Relaxed point defects in CaFe4As2S4O24 (P-1)

Each is one defect in a periodic cell, named by the atoms that it adds and removes. Nearby atoms may have rearranged, and its site needn't be the most stable one. Unless it was free, the lattice is the bulk crystal's, which may come from another functional.

One O vacancy (As8Ca4Fe16O95S16), relaxed in r2SCAN+rVV10:
139
Lattice="8.879 4.8783 -6.7594 1.0953 9.9534 7.0361 -5.1364 -16.8022 13.5826" pbc="T T T"
O 6.255 3.828 -4.018
S 7.414 0.706 -3.1
O 6.783 1.851 -2.384
Fe 7.231 3.942 -2.311
O 7.323 5.768 -2.054
O 5.254 3.839 -1.554
As 8.029 7.209 -1.565
Fe 6.046 -1.292 -1.049
S 4.68 3.832 -0.173
O 4.562 -2.339 -0.103
O 2.643 0.11 -0.098
O 3.622 4.838 -0.064
O 4.157 2.467 0.045
O 7.454 7.548 -0.047
O 8.532 12.196 0.135
O 6.102 0.026 0.284
O 5.739 4.158 0.793
Fe 2.73 1.493 1.176
Fe 7.744 8.822 1.342
O 3.625 -3.718 1.611
As 5.758 0.434 1.865
O 4.133 0.696 2.199
O 6.692 1.793 2.207
Fe 1.631 -3.906 2.31
O 1.333 0.586 2.348
O 2.175 -1.703 2.46
Fe 6.585 3.616 2.528
O 6.27 8.037 2.487
O 2.672 3.013 2.605
O 6.954 5.725 2.591
O 7.656 10.416 2.744
O 6.14 -0.861 2.899
O 2.405 6.405 2.891
S 1.424 -0.647 3.148
O -0.104 -3.826 3.278
S 6.353 6.851 3.35
Ca 4.527 -2.574 3.513
O 0.065 -1.11 3.461
O 4.843 3.671 3.478
Ca 5.657 12.175 3.701
S 3.459 3.309 3.818
O 5.014 6.477 3.794
O 2.507 -3.696 4.061
O 2.158 -0.378 4.432
O 2.787 4.436 4.499
O 7.251 7.075 4.516
O -1.426 -5.344 4.551
O 2.15 -6.355 4.729
Fe 3.253 6.483 4.658
O 4.612 -4.943 4.827
O 3.523 2.157 4.758
O 3.217 8.307 4.991
O 5.746 9.578 4.993
As 2.939 -4.945 5.132
O 0.845 2.278 5.111
O 5.114 -0.901 5.366
O 1.281 6.379 5.377
As 4.094 9.689 5.356
Fe 2.162 1.094 5.705
O 3 -8.723 6.113
O -0.82 -1.458 6.204
O 4.117 5.827 6.358
S -0.379 -8.247 6.555
O -1.474 -7.28 6.7
O 2.521 -4.545 6.695
O 4.529 -6.939 6.767
S 4.592 -0.836 6.762
O 3.501 0.156 6.835
S 0.758 6.367 6.781
O 0.742 0.275 6.893
S 4.05 -8.314 7.047
O 4.113 -2.194 7.08
O 1.311 -2.083 7.06
O 0.309 4.984 7.051
O 6.327 5.291 7.111
S 0.236 -1.099 7.159
S 5.219 6.238 7.24
O 0.704 -7.887 7.478
O 5.653 -0.406 7.681
O 1.837 6.772 7.691
Fe 2.648 -3.245 8.055
O 3.506 -8.26 8.442
As 1.937 2.815 8.388
As 0.727 -11.677 8.535
O -0.32 -1.059 8.539
O -0.895 -11.426 8.9
O 1.658 -10.316 8.871
O 0.253 2.963 8.937
O 4.049 -4.242 8.982
O 2.686 4.277 8.963
Fe 1.585 -8.496 9.178
O 1.232 -4.079 9.202
O -2.382 -9.015 9.311
O 1.905 -6.387 9.312
O 6.302 3.339 9.315
O 2.639 -1.7 9.42
O 2.312 1.683 9.688
O -0.155 -8.443 10.119
S 1.291 -5.267 10.067
Ca 4.115 -6.639 10.259
O 4.764 -0.992 10.345
Ca 0.293 0.654 10.288
S -1.517 -8.809 10.507
O -0.067 -5.624 10.474
O 4.989 1.731 10.479
S 3.385 -1.408 10.662
O 2.546 -8.353 10.912
O -1.335 -1.104 10.998
O -2.878 -12.38 11.174
O -2.146 -7.693 11.26
O 2.172 -5.063 11.25
O 2.69 -0.296 11.347
O -1.462 -10.002 11.365
Fe -1.806 -5.584 11.4
Fe 3.219 1.781 11.363
O 3.463 -2.592 11.54
O -1.901 -3.756 11.688
O 0.672 -2.69 11.665
As -0.945 -2.407 12.02
O 1.235 1.742 12.195
Fe -2.878 -10.823 12.533
Fe 2.07 -3.469 12.695
O -0.94 -6.184 13.107
O -1.262 -2.029 13.612
O -3.732 -14.161 13.755
O 0.632 -4.46 13.78
O 0.238 0.333 13.842
O -2.734 -9.488 13.863
O 1.231 -6.808 13.909
S 0.151 -5.835 14.032
O 2.151 -2.109 13.985
Fe -1.192 -0.675 14.908
As -3.159 -9.123 15.429
O -0.389 -5.848 15.427
O -2.371 -7.707 15.835
Fe -2.385 -5.881 16.182
O -1.791 -3.832 16.294
S -2.516 -2.717 16.961
O -1.457 -5.822 17.911
